Relaxed structures: P63mc CdSe(11-20) on P43212 ZnP2(001)

1 cell of CdSe(11-20) on 2 of ZnP2(001), with [0001] along [110]; the film is strained by +1.1% and −5.0% in the plane and +2.5% along its normal. The learned potential PET-MAD placed the film on the substrate, for up to three pairs of terminations. DFT then relaxed up to 6 Å on each side of the interface, with the rest of the substrate held and the rest of the film rigid, and the same atoms of each slab alone.

The interface (22 Cd, 32 P, 22 Se and 16 Zn atoms), relaxed in r2SCAN+rVV10:
92
Lattice="5.0366 5.0366 0 -5.0366 5.0366 0 0 0 56" pbc="T T F"
P -1.406 6.048 7.54
P 3.63 6.048 7.54
Zn -3.005 4.403 7.947
Zn 2.032 4.403 7.947
P 0.034 0.035 8.935
P 0.034 5.072 8.935
P -2.405 7.429 8.889
P 2.632 7.429 8.889
P 0.971 1.59 10.133
P 0.971 6.626 10.133
Zn -0.698 3.268 10.279
Zn -0.698 8.305 10.279
Zn -3.293 5.718 12.132
Zn 1.743 5.718 12.132
P -1.606 4.037 12.286
P 3.431 4.037 12.286
P -0.042 4.94 13.48
P -2.477 7.459 13.515
P 2.56 7.459 13.515
P -0.042 9.977 13.48
P -0.913 1.519 14.709
P -0.913 6.556 14.709
Zn 0.775 3.2 14.863
Zn 0.775 8.236 14.863
Zn -1.837 5.811 16.724
Zn 3.2 5.811 16.724
P -3.518 4.124 16.878
P 1.519 4.124 16.878
P 2.422 2.56 18.072
P -0.096 4.995 18.106
P 4.94 4.995 18.106
P 2.422 7.597 18.072
P -1.001 3.432 19.306
P -0.994 8.465 19.312
Zn 0.682 6.78 19.442
Zn 0.681 1.747 19.458
Zn 3.291 4.333 21.329
Zn -1.782 4.351 21.297
P 1.595 6.007 21.441
P -3.456 6.038 21.488
P 0.025 5.099 22.627
P 0.031 0.074 22.7
P -2.577 2.602 22.663
P 2.478 2.607 22.727
P 0.905 3.52 23.907
P 0.924 8.536 23.916
Zn -0.786 1.836 24.01
Zn -0.766 6.845 24.018
Cd -2.82 3.938 26.097
Cd 1.435 4.728 26.107
Se -1.012 5.863 26.219
Se 3.353 6.536 26.233
Cd -0.198 1.414 28.405
Se 1.55 3.377 28.375
Cd -1.093 7.343 28.398
Se 0.869 9.093 28.371
Cd -2.755 3.937 30.593
Cd 1.43 4.791 30.596
Se -0.961 5.875 30.587
Se 3.367 6.584 30.592
Cd -0.252 1.435 32.802
Se 1.581 3.344 32.8
Cd -1.07 7.291 32.8
Se 0.839 9.124 32.801
Cd -2.77 3.954 35.02
Cd 1.448 4.772 35.017
Se -0.937 5.862 35.017
Se 3.357 6.606 35.019
Cd -0.252 1.435 37.237
Se 1.581 3.344 37.235
Cd -1.07 7.291 37.235
Se 0.839 9.124 37.236
Cd -2.77 3.954 39.455
Cd 1.448 4.772 39.452
Se -0.937 5.862 39.453
Se 3.357 6.606 39.454
Cd -0.252 1.435 41.673
Se 1.581 3.344 41.67
Cd -1.07 7.291 41.67
Se 0.839 9.124 41.672
Cd -2.731 3.955 43.845
Cd 1.447 4.813 43.84
Se -0.945 5.906 43.913
Se 3.397 6.6 43.913
Se 1.554 3.397 46.067
Se 0.891 9.099 46.072
Cd -0.243 1.405 46.182
Cd -1.104 7.307 46.18
Cd -2.172 3.931 47.799
Cd 1.421 5.374 47.79
Se -1.476 1.554 48.487
Se -0.951 6.071 48.485

The strained slab of P63mc CdSe(11-20) alone (22 Cd and 22 Se atoms), relaxed in r2SCAN+rVV10:
44
Lattice="5.0366 5.0366 0 -5.0366 5.0366 0 0 0 35.84" pbc="T T F"
Se -1.487 1.544 6.67
Se -0.968 6.069 6.669
Cd -2.178 3.923 7.361
Cd 1.404 5.369 7.364
Cd -0.247 1.394 8.971
Cd -1.114 7.304 8.976
Se 1.543 3.393 9.086
Se 0.885 9.092 9.089
Se -0.952 5.899 11.241
Se 3.392 6.591 11.243
Cd -2.734 3.946 11.313
Cd 1.44 4.807 11.314
Cd -0.259 1.427 13.486
Se 1.574 3.336 13.483
Cd -1.077 7.282 13.483
Se 0.832 9.116 13.485
Cd -2.777 3.945 15.703
Cd 1.442 4.764 15.7
Se -0.944 5.854 15.701
Se 3.35 6.597 15.702
Cd -0.259 1.427 17.921
Se 1.574 3.336 17.918
Cd -1.077 7.282 17.918
Se 0.832 9.116 17.92
Cd -2.777 3.945 20.138
Cd 1.442 4.764 20.136
Se -0.944 5.854 20.136
Se 3.35 6.597 20.137
Cd -0.259 1.427 22.356
Se 1.574 3.336 22.353
Cd -1.077 7.282 22.353
Se 0.832 9.116 22.355
Cd -2.738 3.947 24.528
Cd 1.44 4.805 24.524
Se -0.951 5.897 24.596
Se 3.391 6.591 24.596
Se 1.547 3.388 26.75
Se 0.884 9.091 26.755
Cd -0.249 1.396 26.866
Cd -1.111 7.298 26.863
Cd -2.178 3.922 28.483
Cd 1.414 5.365 28.473
Se -1.483 1.546 29.171
Se -0.958 6.063 29.168
